Relaxed crystal structures

SrPd2Tl (P63/mmc), relaxed in PBE:
{"group": "P6_3/mmc", "cell": {"a": 5.073, "c": 8.317}, "sites": [["Pd", "4f", "1/3", "2/3", 0.5897], ["Tl", "2c", "1/3", "2/3", 0.25], ["Sr", "2a", 0, 0, 0]]}

LaRh2Tl (P63/mmc), relaxed in PBE:
{"group": "P6_3/mmc", "cell": {"a": 4.795, "c": 8.505}, "sites": [["Rh", "4f", "1/3", "2/3", 0.5927], ["Tl", "2c", "1/3", "2/3", 0.25], ["La", "2a", 0, 0, 0]]}

CaPd2Tl (P63/mmc), relaxed in PBE:
{"group": "P6_3/mmc", "cell": {"a": 4.876, "c": 8.277}, "sites": [["Pd", "4f", "1/3", "2/3", 0.5885], ["Tl", "2c", "1/3", "2/3", 0.25], ["Ca", "2a", 0, 0, 0]]}
